Relaxed surfaces of CoIr2 (P-3m1)

Miller indices refer to the conventional cell with roughly a = 2.7 Å, c = 6.4 Å. A slab's termination, or an adsorbate's site, needn't be the most stable one. Unless it was free, the lattice is the bulk crystal's, which may come from another functional.

A (0001) slab (2 Co and 4 Ir atoms), relaxed in r2SCAN:
6
Lattice="2.6774 0 0 -1.3387 2.3187 0 0 0 24.8723" pbc="T T F"
Ir 1.339 0.773 7.174
Co 0 0 9.2
Ir 0 1.546 11.301
Ir 1.339 0.773 13.571
Co 0 0 15.672
Ir 0 1.546 17.699

A (0001) slab with H2O added as an adsorbate (14 Co, 2 H, 28 Ir and 1 O atoms, net moment 0.5 μB), relaxed in r2SCAN with the first 21 atoms held:
45
Lattice="-1.3387 6.956 0 -6.6934 2.3187 0 0 0 24.8723" pbc="T T F"
Ir -1.339 0.773 5.924
Ir -5.355 3.092 5.924
Ir -2.677 3.092 5.924
Ir -6.693 5.41 5.924
Ir -4.016 5.41 5.924
Ir -1.339 5.41 5.924
Ir -5.355 7.729 5.924
Co 0 0 7.95
Co -4.016 2.319 7.95
Co -1.339 2.319 7.95
Co -5.355 4.637 7.95
Co -2.677 4.637 7.95
Co -6.693 6.956 7.95
Co -4.016 6.956 7.95
Ir -2.677 1.546 10.051
Ir -6.693 3.864 10.051
Ir -4.016 3.864 10.051
Ir -1.339 3.864 10.051
Ir -5.355 6.183 10.051
Ir -2.677 6.183 10.051
Ir -6.693 8.502 10.051
Ir -1.34 0.772 12.308
Ir -5.352 3.09 12.315
Ir -2.677 3.092 12.326
Ir -6.692 5.411 12.308
Ir -4.017 5.408 12.333
Ir -1.338 5.413 12.324
Ir -5.356 7.728 12.329
Co -0.028 0.063 14.424
Co -4.001 2.324 14.404
Co -1.279 2.296 14.428
Co -5.421 4.607 14.424
Co -2.647 4.649 14.412
Co -6.723 6.914 14.407
Co -3.986 6.96 14.411
Ir -2.686 1.544 16.435
Ir -4.006 3.864 16.42
Ir -1.343 3.868 16.446
Ir -5.347 6.19 16.427
Ir -2.68 6.174 16.446
Ir -6.688 8.49 16.413
Ir -6.697 3.866 16.506
O -6.558 3.812 19.017
H -6.286 2.888 19.097
H -5.737 4.315 19.097

A (0001) slab with NH3 added as an adsorbate (14 Co, 3 H, 28 Ir and 1 N atoms, net moment 1.5 μB), relaxed in r2SCAN with the first 21 atoms held:
46
Lattice="-1.3387 6.956 0 -6.6934 2.3187 0 0 0 24.8723" pbc="T T F"
Ir -1.339 0.773 5.924
Ir -5.355 3.092 5.924
Ir -2.677 3.092 5.924
Ir -6.693 5.41 5.924
Ir -4.016 5.41 5.924
Ir -1.339 5.41 5.924
Ir -5.355 7.729 5.924
Co 0 0 7.95
Co -4.016 2.319 7.95
Co -1.339 2.319 7.95
Co -5.355 4.637 7.95
Co -2.677 4.637 7.95
Co -6.693 6.956 7.95
Co -4.016 6.956 7.95
Ir -2.677 1.546 10.051
Ir -6.693 3.864 10.051
Ir -4.016 3.864 10.051
Ir -1.339 3.864 10.051
Ir -5.355 6.183 10.051
Ir -2.677 6.183 10.051
Ir -6.693 8.502 10.051
Ir -1.338 0.772 12.314
Ir -5.354 3.092 12.314
Ir -2.676 3.091 12.329
Ir -6.694 5.41 12.314
Ir -4.017 5.409 12.329
Ir -1.339 5.411 12.329
Ir -5.355 7.729 12.331
Co -4.022 2.342 14.401
Co -1.262 2.287 14.425
Co -6.704 2.401 14.425
Co -5.421 4.587 14.425
Co -2.677 4.637 14.403
Co -6.711 6.94 14.401
Co -3.993 6.949 14.401
Ir -2.694 1.546 16.417
Ir -4.002 3.867 16.425
Ir -1.348 3.876 16.425
Ir -5.346 6.197 16.417
Ir -2.683 6.17 16.425
Ir -6.686 8.487 16.417
Ir -6.693 3.864 16.572
N -6.693 3.864 18.738
H -0.858 1.972 19.071
H -6.634 2.908 19.071
H -5.895 4.394 19.071
